Trigonal Cs2LuScTe4 from first principles

Cs2LuScTe4 was built from CsLuTe2 (R-3m; itself a constructed crystal) by making a 1 + 1 superlattice of Lu and Sc (0001) planes (on the ordered crystal's own axes).

HSE06: hybrid DFT (our DFT code), gave the structure
r2SCAN: meta-GGA DFT (our DFT code), relaxed for itself
PET-OMat-S+D3(BJ): machine-learned potential, relaxed for itself

Computing times, on virtual CPUs of a shared AMD EPYC server
Method | k-points | One run
HSE06 (our DFT code) | 6×6×6 | 4 min on 8 CPUs
HSE06 (VASP) | 4×4×4 | not given
r2SCAN (our DFT code) | 6×6×6 | 1.7 min on 1 CPU
mBEEF (VASP) | 6×6×6 | not given
r2SCAN+D3(BJ) (our DFT code) | 6×6×6 | 64 s on 1 CPU
HSE12s (VASP) | 4×4×4 | not given
PET-OMat-S+D3(BJ) | n/a | under 1 s on 1 CPU
One run is the wall time to compute the 8-atom cell from scratch, at fixed geometry with those k-points, plus any analysis of its bands, orbitals and charges, which differs between methods. Semilocal runs correct the energies, forces and stresses of HSE06 (VASP) for a coarse k-mesh, and a single run's time leaves them out.

Spin-orbit coupling is left out of the properties listed below, though the crystal holds Te.

The crystal is trigonal (R-3m). Its primitive cell in fractional coordinates:
a, b, c = 4.415, 4.415, 17.847 Å; α, β, γ = 90°, 82.89°, 120°
Te 0.7745 0.8872 0.3383
Te 0.7698 0.3849 0.8452
Te 0.2255 0.6128 0.1617
Te 0.2302 0.1151 0.6548
Cs 0.9979 0.9989 0.0032
Cs 0.0021 0.5011 0.4968
Sc 0.5 0.25 0.25
Lu 0.5 0.75 0.75

At 0 K, PET-OMat-S+D3(BJ) finds no imaginary vibration in a supercell of 32 atoms.

Band gap (eV): HSE06 gives 1.78, r2SCAN gives 1.31
Formation energy (eV/atom): HSE06 gives −1.491, r2SCAN gives −1.528, PET-OMat-S+D3(BJ) gives −1.297
Volume per atom (Å³): HSE06 gives 37.28, r2SCAN gives 37.33, PET-OMat-S+D3(BJ) gives 36.01
Bulk modulus (GPa): PET-OMat-S+D3(BJ) gives 31

In HSE06 the gap is indirect; the valence edge is mainly Te p; the conduction edge is mainly Sc d. PBEsol in our DFT code disagrees on the band gap, giving 0.84 eV. LDA in the program VASP disagrees on the band gap, giving 0.86 eV.